Relaxed crystal structures

Cu2V2O7 (P-1), relaxed in r2SCAN+U:
{"group": "P-1", "cell": {"a": 5.069, "b": 5.816, "c": 9.414, "alpha": 99.41, "beta": 97.37, "gamma": 97.4}, "sites": [["Cu", "2i", 0.2197, 0.3539, 0.4936], ["Cu", "2i", 0.2333, 0.3507, 0.9866], ["V", "2i", 0.2126, 0.7663, 0.8021], ["V", "2i", 0.3345, 0.8279, 0.2824], ["O", "2i", 0.0525, 0.1863, 0.118], ["O", "2i", 0.0858, 0.6772, 0.1504], ["O", "2i", 0.1148, 0.6225, 0.6235], ["O", "2i", 0.2311, 0.0418, 0.3913], ["O", "2i", 0.3979, 0.0481, 0.8073], ["O", "2i", 0.4108, 0.6049, 0.8973], ["O", "2i", 0.4506, 0.6306, 0.3807]]}

Y2Cu3O6 (P6/mmm), relaxed in r2SCAN+U:
{"group": "P6/mmm", "cell": {"a": 7.782, "c": 3.491}, "sites": [["Y", "2d", "1/3", "2/3", 0.5], ["Cu", "3f", 0.5, 0, 0], ["O", "6l", 0.2215, 0.443, 0]]}

SrCuO2 (P6/mmm), relaxed in r2SCAN+U:
{"group": "P6/mmm", "cell": {"a": 7.405, "c": 4.05}, "sites": [["Sr", "2d", "1/3", "2/3", 0.5], ["Sr", "1a", 0, 0, 0], ["Cu", "3f", 0.5, 0, 0], ["O", "6l", 0.2058, 0.4116, 0]]}

CuFeO2 (Amm2), relaxed in r2SCAN+U:
{"group": "Amm2", "cell": {"a": 3.952, "b": 3.898, "c": 5.376}, "sites": [["Cu", "2a", 0, 0, 0], ["Fe", "2b", 0.5, 0, 0.4287], ["O", "2a", 0, 0, 0.373], ["O", "2b", 0.5, 0, 0.7864]]}

CuGaO2 (P-6m2), no spin, relaxed in r2SCAN+U:
{"group": "P-6m2", "cell": {"a": 3.422, "c": 4.092}, "sites": [["Cu", "1a", 0, 0, 0], ["Ga", "1d", "1/3", "2/3", 0.5], ["O", "1c", "1/3", "2/3", 0], ["O", "1f", "2/3", "1/3", 0.5]]}

CuHfO3 (P63cm), relaxed in r2SCAN+U:
{"group": "P6_3cm", "cell": {"a": 5.937, "c": 11.137}, "sites": [["Hf", "2a", 0, 0, 0.277], ["Hf", "4b", "1/3", "2/3", 0.219], ["Cu", "6c", 0.3322, 0, -0.0044], ["O", "6c", 0.2944, 0, 0.172], ["O", "6c", 0.628, 0, 0.3205], ["O", "2a", 0, 0, 0.4565], ["O", "4b", "1/3", "2/3", 0.0364]]}

SrCuO2 (P6/mmm), relaxed in r2SCAN:
{"group": "P6/mmm", "cell": {"a": 7.382, "c": 4.071}, "sites": [["Sr", "2d", "1/3", "2/3", 0.5], ["Sr", "1a", 0, 0, 0], ["Cu", "3f", 0.5, 0, 0], ["O", "6l", 0.206, 0.412, 0]]}
